Relaxed crystal structures

BaSnS3 (P212121), relaxed in HSE06:
{"group": "P2_12_12_1", "cell": {"a": 5.79, "b": 6.903, "c": 15.089}, "sites": [["Ba", "4a", 0.2374, 0.1675, 0.3686], ["Sn", "4a", 0.1702, 0.8081, 0.5806], ["S", "4a", 0.2554, 0.3015, 0.9293], ["S", "4a", 0.2388, 0.143, 0.586], ["S", "4a", 0.2423, 0.5814, 0.6926]]}
